Relaxed crystal structures

TaFeCo2 (Fm-3m), relaxed in r2SCAN:
{"group": "Fm-3m", "cell": {"a": 5.921}, "sites": [["Ta", "4a", 0, 0, 0], ["Fe", "4b", 0.5, 0.5, 0.5], ["Co", "8c", 0.25, 0.25, 0.25]]}

TaFe2Co (F-43m), relaxed in r2SCAN:
{"group": "F-43m", "cell": {"a": 5.915}, "sites": [["Ta", "4a", 0, 0, 0], ["Fe", "4b", 0.5, 0.5, 0.5], ["Fe", "4c", 0.25, 0.25, 0.25], ["Co", "4d", 0.75, 0.75, 0.75]]}

Ta3MnCo8 (P-4m2), relaxed in r2SCAN:
{"group": "P-4m2", "cell": {"a": 4.725, "c": 6.746}, "sites": [["Mn", "1a", 0, 0, 0], ["Ta", "1c", 0.5, 0.5, 0.5], ["Ta", "2g", 0, 0.5, 0.7601], ["Co", "4j", 0.249, 0, 0.6266], ["Co", "4k", 0.7512, 0.5, 0.1241]]}

Ta2Fe3Co3 (P-4m2), relaxed in r2SCAN:
{"group": "P-4m2", "cell": {"a": 4.185, "c": 5.926}, "sites": [["Fe", "1a", 0, 0, 0], ["Co", "1b", 0.5, 0.5, 0], ["Co", "1c", 0.5, 0.5, 0.5], ["Co", "1d", 0, 0, 0.5], ["Ta", "2g", 0, 0.5, 0.2497], ["Fe", "2g", 0, 0.5, 0.7523]]}

TaMnCo2 (P3m1), relaxed in r2SCAN:
{"group": "P3m1", "cell": {"a": 4.82, "c": 7.658}, "sites": [["Mn", "1b", "1/3", "2/3", 0.06], ["Ta", "1b", "1/3", "2/3", 0.4368], ["Ta", "1c", "2/3", "1/3", 0.5702], ["Ta", "1c", "2/3", "1/3", 0.9607], ["Mn", "1a", 0, 0, 0.0058], ["Mn", "1a", 0, 0, 0.5148], ["Co", "3d", 0.8302, 0.1698, 0.2613], ["Co", "3d", 0.1724, 0.8276, 0.757]]}

TaMnCo2 (P4/mmm), relaxed in r2SCAN:
{"group": "P4/mmm", "cell": {"a": 3.001, "c": 5.896}, "sites": [["Ta", "1a", 0, 0, 0], ["Mn", "1b", 0, 0, 0.5], ["Co", "2h", 0.5, 0.5, 0.2563]]}
